Relaxed structures: F-43m SiC(110) on I-43d Bi4Si3O12(110)

6 cells of SiC(110) on 1 of Bi4Si3O12(110), with [1-10] along [1-1-1]; the film is strained by −3.9% and −3.9% in the plane and +1.5% along its normal. The learned potential PET-MAD placed the film on the substrate, for up to three pairs of terminations. DFT then relaxed up to 6 Å on each side of the interface, with the rest of the substrate held and the rest of the film rigid, and the same atoms of each slab alone.

The strained slab of F-43m SiC(110) alone (72 C and 72 Si atoms), relaxed in r2SCAN+rVV10:
144
Lattice="8.8671 0 0 -2.9557 8.3599 0 0 0 30.72" pbc="T T F"
C 0.502 0.714 6.711
C 3.457 0.714 6.711
C 6.413 0.714 6.712
C 0.502 4.894 6.712
C 3.457 4.894 6.712
C 6.413 4.894 6.712
Si -0.976 4 6.981
Si 1.979 4 6.981
Si 4.935 4 6.981
Si -0.976 8.18 6.98
Si 1.98 8.18 6.98
Si 4.935 8.18 6.98
Si 0.502 1.702 8.278
Si 3.457 1.702 8.277
Si 6.413 1.702 8.278
C -0.976 2.764 8.328
C 1.98 2.764 8.328
C 4.935 2.764 8.328
Si 0.501 5.882 8.279
Si 3.457 5.882 8.278
Si 6.413 5.882 8.278
C -0.977 6.945 8.327
C 1.979 6.945 8.327
C 4.935 6.945 8.328
C 0.501 0.697 9.884
C 3.457 0.698 9.884
C 6.411 0.697 9.884
Si -0.978 3.801 9.909
Si 1.979 3.801 9.909
Si 4.934 3.8 9.909
C 0.501 4.877 9.885
C 3.457 4.877 9.884
C 6.411 4.877 9.885
Si -0.977 7.981 9.909
Si 1.978 7.98 9.909
Si 4.934 7.981 9.909
Si 0.5 1.702 11.453
Si 3.457 1.702 11.453
Si 6.413 1.702 11.452
C -0.977 2.778 11.459
C 1.978 2.777 11.46
C 4.935 2.777 11.46
Si 0.501 5.882 11.452
Si 3.457 5.882 11.452
Si 6.412 5.882 11.453
C -0.977 6.957 11.459
C 1.979 6.957 11.46
C 4.934 6.958 11.459
C 0.501 0.69 13.02
C 3.457 0.69 13.02
C 6.413 0.69 13.02
Si -0.977 3.796 13.02
Si 1.979 3.796 13.02
Si 4.935 3.796 13.02
C 0.501 4.87 13.02
C 3.457 4.87 13.02
C 6.413 4.87 13.02
Si -0.977 7.976 13.02
Si 1.979 7.976 13.02
Si 4.935 7.976 13.02
Si 0.501 1.706 14.58
Si 3.457 1.706 14.58
Si 6.412 1.706 14.58
C -0.977 2.78 14.58
C 1.979 2.78 14.58
C 4.935 2.78 14.58
Si 0.501 5.886 14.58
Si 3.457 5.886 14.58
Si 6.412 5.886 14.58
C -0.977 6.96 14.58
C 1.979 6.96 14.58
C 4.935 6.96 14.58
C 0.501 0.69 16.141
C 3.457 0.69 16.141
C 6.413 0.69 16.141
Si -0.977 3.796 16.141
Si 1.979 3.796 16.141
Si 4.935 3.796 16.141
C 0.501 4.87 16.141
C 3.457 4.87 16.141
C 6.413 4.87 16.141
Si -0.977 7.976 16.141
Si 1.979 7.976 16.141
Si 4.935 7.976 16.141
Si 0.501 1.706 17.701
Si 3.457 1.706 17.701
Si 6.412 1.706 17.701
C -0.977 2.78 17.701
C 1.979 2.78 17.701
C 4.935 2.78 17.701
Si 0.501 5.886 17.701
Si 3.457 5.886 17.701
Si 6.412 5.886 17.701
C -0.977 6.96 17.701
C 1.979 6.96 17.701
C 4.935 6.96 17.701
C 0.5 0.688 19.254
C 3.456 0.688 19.254
C 6.411 0.688 19.254
Si -0.978 3.793 19.263
Si 1.978 3.793 19.263
Si 4.934 3.793 19.263
C 0.5 4.868 19.254
C 3.456 4.868 19.254
C 6.411 4.868 19.254
Si -0.978 7.973 19.263
Si 1.978 7.973 19.263
Si 4.934 7.973 19.263
Si 0.499 1.709 20.799
Si 3.455 1.709 20.799
Si 6.411 1.709 20.799
C -0.979 2.784 20.826
C 1.977 2.784 20.826
C 4.933 2.784 20.826
Si 0.499 5.889 20.799
Si 3.455 5.889 20.799
Si 6.411 5.889 20.799
C -0.979 6.964 20.826
C 1.977 6.964 20.826
C 4.933 6.964 20.826
C 0.498 0.672 22.373
C 3.454 0.672 22.373
C 6.41 0.672 22.373
Si -0.98 3.79 22.425
Si 1.976 3.79 22.425
Si 4.932 3.79 22.425
C 0.498 4.852 22.373
C 3.454 4.852 22.373
C 6.41 4.852 22.373
Si -0.98 7.97 22.425
Si 1.976 7.97 22.425
Si 4.932 7.97 22.425
Si 0.496 1.919 23.716
Si 3.452 1.919 23.716
Si 6.408 1.919 23.716
Si 0.496 6.099 23.716
Si 3.452 6.099 23.716
Si 6.408 6.099 23.716
C -0.981 2.785 23.981
C 1.975 2.785 23.981
C 4.931 2.785 23.981
C -0.981 6.965 23.981
C 1.975 6.965 23.981
C 4.931 6.965 23.981
